Relaxed crystal structures

Sn2TcO6 (Pbcn), relaxed in r2SCAN:
{"group": "Pbcn", "cell": {"a": 13.987, "b": 5.725, "c": 5.215}, "sites": [["Tc", "4c", 0, 0.151, 0.25], ["Sn", "8d", 0.1652, 0.3376, 0.7428], ["O", "8d", 0.0877, 0.3846, 0.4115], ["O", "8d", 0.0755, 0.1081, 0.9233], ["O", "8d", 0.2565, 0.1076, 0.5715]]}

Ti2TcO6 (Imm2), relaxed in r2SCAN:
{"group": "Imm2", "cell": {"a": 11.509, "b": 3.847, "c": 9.524}, "sites": [["Tc", "4c", 0.3327, 0, 0], ["Ti", "2a", 0, 0, 0.0044], ["Ti", "2b", 0, 0.5, 0.2479], ["Ti", "4c", 0.1638, 0, 0.7518], ["O", "2a", 0, 0, 0.2092], ["O", "2a", 0, 0, 0.79], ["O", "4c", 0.3344, 0, 0.2124], ["O", "4c", 0.3334, 0, 0.7892], ["O", "2b", 0, 0.5, 0.459], ["O", "2b", 0, 0.5, 0.0437], ["O", "4c", 0.1624, 0, 0.9584], ["O", "4c", 0.1692, 0, 0.5422]]}

Ge2TcO6 (P21/c), relaxed in r2SCAN:
{"group": "P2_1/c", "cell": {"a": 5.729, "b": 13.674, "c": 5.366, "beta": 122.26}, "sites": [["Tc", "4e", 0.2311, 0.0004, 0.001], ["Ge", "4e", 0.7428, 0.172, 0.482], ["Ge", "4e", 0.2499, 0.169, 0.5025], ["O", "4e", 0.8833, 0.0734, 0.7671], ["O", "4e", 0.3998, 0.0663, 0.7992], ["O", "4e", 0.3974, 0.1079, 0.3058], ["O", "4e", 0.9071, 0.1075, 0.3027], ["O", "4e", 0.5904, 0.2338, 0.6802], ["O", "4e", 0.092, 0.2329, 0.6841]]}

Ti2TcO6 (Pnnm), relaxed in r2SCAN:
{"group": "Pnnm", "cell": {"a": 4.635, "b": 13.892, "c": 2.974}, "sites": [["Ti", "4g", 0.0038, 0.3318, 0], ["Tc", "2a", 0, 0, 0], ["O", "4g", 0.2965, 0.5678, 0], ["O", "4g", 0.3033, 0.8974, 0], ["O", "4g", 0.3133, 0.232, 0]]}

Ti2ReO6 (P21/c), relaxed in r2SCAN:
{"group": "P2_1/c", "cell": {"a": 5.783, "b": 14.116, "c": 5.516, "beta": 121.69}, "sites": [["Re", "4e", 0.2218, 0.0006, 0.0018], ["Ti", "4e", 0.7354, 0.1692, 0.4635], ["Ti", "4e", 0.2562, 0.1656, 0.5193], ["O", "4e", 0.8807, 0.0717, 0.7627], ["O", "4e", 0.4029, 0.0631, 0.8057], ["O", "4e", 0.3851, 0.1028, 0.2891], ["O", "4e", 0.9047, 0.1025, 0.2886], ["O", "4e", 0.5879, 0.2325, 0.6696], ["O", "4e", 0.0855, 0.2302, 0.6768]]}

Ge2TcO6 (P1), relaxed in r2SCAN:
{"group": "P1", "cell": {"a": 5.738, "b": 7.047, "c": 10.166, "alpha": 73.2, "beta": 89.93, "gamma": 114.03}, "sites": [["Tc", "1a", 0.02, 0, 0], ["Tc", "1a", 0.4854, 0.0015, -0.0033], ["Tc", "1a", 0.1884, 0.8266, 0.3466], ["Tc", "1a", 0.646, 0.83, 0.3393], ["Ge", "1a", 0.8312, 0.6626, 0.6748], ["Ge", "1a", 0.332, 0.6606, 0.679], ["Ge", "1a", 0.9962, 0.492, 0.0058], ["Ge", "1a", 0.5013, 0.5013, 0.0073], ["Ge", "1a", 0.6769, 0.3477, 0.3357], ["Ge", "1a", 0.1584, 0.3163, 0.3358], ["Ge", "1a", 0.3367, 0.1719, 0.656], ["Ge", "1a", 0.8351, 0.1678, 0.6646], ["O", "1a", 0.2152, 0.9259, 0.147], ["O", "1a", 0.2868, 0.0747, 0.8502], ["O", "1a", 0.712, 0.9342, 0.1311], ["O", "1a", 0.7865, 0.0668, 0.8671], ["O", "1a", 0.5299, 0.0542, 0.3399], ["O", "1a", 0.3052, 0.6053, 0.3403], ["O", "1a", 0.0142, 0.0242, 0.3418], ["O", "1a", 0.819, 0.6335, 0.3421], ["O", "1a", 0.1183, 0.7252, 0.5539], ["O", "1a", 0.6076, 0.7229, 0.5507], ["O", "1a", 0.0473, 0.5958, 0.8035], ["O", "1a", 0.552, 0.6004, 0.803], ["O", "1a", 0.8471, 0.6842, 0.0048], ["O", "1a", 0.3383, 0.6851, 0.0022], ["O", "1a", 0.6512, 0.3119, 0.003], ["O", "1a", 0.161, 0.3111, 0.0045], ["O", "1a", 0.9491, 0.3948, 0.2067], ["O", "1a", 0.4506, 0.3982, 0.2075], ["O", "1a", 0.8859, 0.2689, 0.463], ["O", "1a", 0.3856, 0.268, 0.4617], ["O", "1a", 0.6827, 0.3618, 0.6637], ["O", "1a", 0.1795, 0.3592, 0.6653], ["O", "1a", 0.49, 0.9753, 0.6663], ["O", "1a", 0.9868, 0.9743, 0.6633]]}

Ti2TcO6 (P2/m), relaxed in r2SCAN:
{"group": "P2/m", "cell": {"a": 9.258, "b": 2.975, "c": 13.896, "beta": 89.99}, "sites": [["Tc", "2m", 0.2541, 0, 0.0013], ["Tc", "2n", -0.002, 0.5, 0.1689], ["Ti", "2m", 0.2508, 0, 0.3362], ["Ti", "2m", 0.2509, 0, 0.6639], ["Ti", "2n", 0.4993, 0.5, 0.1713], ["Ti", "1f", 0, 0.5, 0.5], ["Ti", "1h", 0.5, 0.5, 0.5], ["O", "2m", 0.4033, 0, 0.1055], ["O", "2m", 0.1026, 0, 0.8986], ["O", "2m", 0.4035, 0, 0.4357], ["O", "2m", 0.0998, 0, 0.2365], ["O", "2m", 0.403, 0, 0.7658], ["O", "2m", 0.0969, 0, 0.5649], ["O", "2n", 0.151, 0.5, 0.0679], ["O", "2n", 0.8447, 0.5, 0.271], ["O", "2n", 0.646, 0.5, 0.0672], ["O", "2n", 0.3468, 0.5, 0.2712], ["O", "2n", 0.1532, 0.5, 0.4006], ["O", "2n", 0.6524, 0.5, 0.3999]]}

Ti2TcO6 (P2/m), relaxed in r2SCAN:
{"group": "P2/m", "cell": {"a": 14.633, "b": 2.975, "c": 18.541, "beta": 108.47}, "sites": [["Tc", "2m", 0.1674, 0, 0.0424], ["Tc", "2m", 0.1702, 0, 0.7888], ["Tc", "2n", 0.0003, 0.5, 0.1281], ["Tc", "2n", 0.3373, 0.5, 0.9592], ["Ti", "2m", 0.1681, 0, 0.2947], ["Ti", "2m", 0.1659, 0, 0.5427], ["Ti", "2m", 0.4984, 0, 0.1288], ["Ti", "2m", 0.4972, 0, 0.3771], ["Ti", "2n", 0.0019, 0.5, 0.3773], ["Ti", "2n", 0.3334, 0.5, 0.2115], ["Ti", "2n", 0.3328, 0.5, 0.4604], ["Ti", "2n", 0.3366, 0.5, 0.7054], ["O", "2m", 0.2678, 0, 0.9908], ["O", "2m", 0.0675, 0, 0.0944], ["O", "2m", 0.272, 0, 0.7383], ["O", "2m", 0.0684, 0, 0.8396], ["O", "2m", 0.2678, 0, 0.2435], ["O", "2m", 0.0646, 0, 0.3445], ["O", "2m", 0.2692, 0, 0.4918], ["O", "2m", 0.0643, 0, 0.5902], ["O", "2m", 0.5954, 0, 0.0748], ["O", "2m", 0.3978, 0, 0.1796], ["O", "2m", 0.5998, 0, 0.3263], ["O", "2m", 0.3976, 0, 0.4263], ["O", "2n", 0.1021, 0.5, 0.2302], ["O", "2n", 0.9, 0.5, 0.0251], ["O", "2n", 0.1033, 0.5, 0.4774], ["O", "2n", 0.8988, 0.5, 0.2785], ["O", "2n", 0.4342, 0.5, 0.0634], ["O", "2n", 0.2373, 0.5, 0.8564], ["O", "2n", 0.4345, 0.5, 0.3125], ["O", "2n", 0.2351, 0.5, 0.1104], ["O", "2n", 0.4359, 0.5, 0.5589], ["O", "2n", 0.2313, 0.5, 0.3588], ["O", "2n", 0.4366, 0.5, 0.8079], ["O", "2n", 0.2323, 0.5, 0.6062]]}

Ti2TcO6 (Pm), relaxed in r2SCAN:
{"group": "Pm", "cell": {"a": 19.645, "b": 2.976, "c": 10.35, "beta": 108.33}, "sites": [["Tc", "1a", 0.997, 0, 0], ["Tc", "1b", 0.1664, 0.5, 0.0024], ["Tc", "1a", 0.3365, 0, 0.0095], ["Tc", "1b", 0.0539, 0.5, 0.3377], ["Tc", "1a", 0.2228, 0, 0.3399], ["Tc", "1b", 0.3923, 0.5, 0.3477], ["Ti", "1b", 0.5035, 0.5, 0.013], ["Ti", "1a", 0.6671, 0, 0.0067], ["Ti", "1b", 0.831, 0.5, 0.0019], ["Ti", "1a", 0.5591, 0, 0.344], ["Ti", "1b", 0.7225, 0.5, 0.3391], ["Ti", "1a", 0.8858, 0, 0.3337], ["Ti", "1a", 0.1113, 0, 0.6701], ["Ti", "1b", 0.2789, 0.5, 0.6749], ["Ti", "1a", 0.4465, 0, 0.6809], ["Ti", "1b", 0.6124, 0.5, 0.6754], ["Ti", "1a", 0.7782, 0, 0.6705], ["Ti", "1b", 0.9431, 0.5, 0.6633], ["O", "1a", 0.0992, 0, 0.0035], ["O", "1a", 0.8955, 0, 0.0015], ["O", "1a", 0.2339, 0, 0.0034], ["O", "1a", 0.4387, 0, 0.011], ["O", "1a", 0.5669, 0, 0.0094], ["O", "1a", 0.7671, 0, 0.0023], ["O", "1a", 0.1208, 0, 0.336], ["O", "1a", 0.3249, 0, 0.3457], ["O", "1a", 0.4594, 0, 0.3457], ["O", "1a", 0.6583, 0, 0.3386], ["O", "1a", 0.7864, 0, 0.3375], ["O", "1a", 0.9866, 0, 0.3375], ["O", "1a", 0.008, 0, 0.6657], ["O", "1a", 0.2136, 0, 0.6753], ["O", "1a", 0.3437, 0, 0.6747], ["O", "1a", 0.5475, 0, 0.6752], ["O", "1a", 0.677, 0, 0.6745], ["O", "1a", 0.8782, 0, 0.6665], ["O", "1b", 0.2012, 0.5, 0.2055], ["O", "1b", 0.1311, 0.5, 0.7984], ["O", "1b", 0.5362, 0.5, 0.2128], ["O", "1b", 0.4679, 0.5, 0.808], ["O", "1b", 0.865, 0.5, 0.2044], ["O", "1b", 0.7993, 0.5, 0.7992], ["O", "1b", 0.0902, 0.5, 0.5418], ["O", "1b", 0.0192, 0.5, 0.135], ["O", "1b", 0.4254, 0.5, 0.5507], ["O", "1b", 0.3581, 0.5, 0.144], ["O", "1b", 0.7553, 0.5, 0.5403], ["O", "1b", 0.6892, 0.5, 0.1359], ["O", "1b", 0.3141, 0.5, 0.8748], ["O", "1b", 0.2443, 0.5, 0.4747], ["O", "1b", 0.6451, 0.5, 0.8773], ["O", "1b", 0.5801, 0.5, 0.4718], ["O", "1b", 0.9756, 0.5, 0.8653], ["O", "1b", 0.9082, 0.5, 0.4629]]}

Ti2TcO6 (P2/m), relaxed in r2SCAN:
{"group": "P2/m", "cell": {"a": 19.666, "b": 2.977, "c": 13.105, "beta": 90.03}, "sites": [["Tc", "2m", 0.0837, 0, 0.1259], ["Tc", "2m", 0.7475, 0, 0.1258], ["Tc", "2n", 0.9157, 0.5, 0.1276], ["Tc", "2n", 0.2517, 0.5, 0.1276], ["Ti", "2m", 0.4185, 0, 0.1214], ["Ti", "2n", 0.5819, 0.5, 0.1309], ["Ti", "2m", 0.254, 0, 0.3769], ["Ti", "2m", 0.9202, 0, 0.377], ["Ti", "2m", 0.5866, 0, 0.3793], ["Ti", "2n", 0.0861, 0.5, 0.3771], ["Ti", "2n", 0.4195, 0.5, 0.3698], ["Ti", "2n", 0.7521, 0.5, 0.377], ["O", "2m", 0.1848, 0, 0.1258], ["O", "2m", 0.9828, 0, 0.1271], ["O", "2m", 0.8487, 0, 0.1263], ["O", "2m", 0.6463, 0, 0.1256], ["O", "2m", 0.5187, 0, 0.1254], ["O", "2m", 0.3189, 0, 0.1267], ["O", "2m", 0.3521, 0, 0.3748], ["O", "2m", 0.1482, 0, 0.3767], ["O", "2m", 0.0183, 0, 0.3764], ["O", "2m", 0.8142, 0, 0.3764], ["O", "2m", 0.6845, 0, 0.3771], ["O", "2m", 0.4815, 0, 0.3754], ["O", "2n", 0.9163, 0.5, 0.2802], ["O", "2n", 0.9162, 0.5, 0.9749], ["O", "2n", 0.2505, 0.5, 0.2799], ["O", "2n", 0.2522, 0.5, 0.975], ["O", "2n", 0.5832, 0.5, 0.2779], ["O", "2n", 0.5821, 0.5, 0.9721], ["O", "2n", 0.0835, 0.5, 0.5279], ["O", "2n", 0.084, 0.5, 0.2272], ["O", "2n", 0.417, 0.5, 0.5277], ["O", "2n", 0.4183, 0.5, 0.2228], ["O", "2n", 0.7495, 0.5, 0.5282], ["O", "2n", 0.7484, 0.5, 0.2272]]}

Ge2TcO6 (Pnnm), relaxed in HSE06:
{"group": "Pnnm", "cell": {"a": 4.504, "b": 13.559, "c": 2.9}, "sites": [["Ge", "4g", 0.0046, 0.3296, 0], ["Tc", "2a", 0, 0, 0], ["O", "4g", 0.2884, 0.5699, 0], ["O", "4g", 0.3085, 0.8928, 0], ["O", "4g", 0.3132, 0.2333, 0]]}

Ti2TcO6 (Pnnm), relaxed in HSE06:
{"group": "Pnnm", "cell": {"a": 4.613, "b": 13.832, "c": 2.97}, "sites": [["Ti", "4g", 0.0031, 0.332, 0], ["Tc", "2a", 0, 0, 0], ["O", "4g", 0.2971, 0.5675, 0], ["O", "4g", 0.3042, 0.8969, 0], ["O", "4g", 0.3134, 0.2318, 0]]}
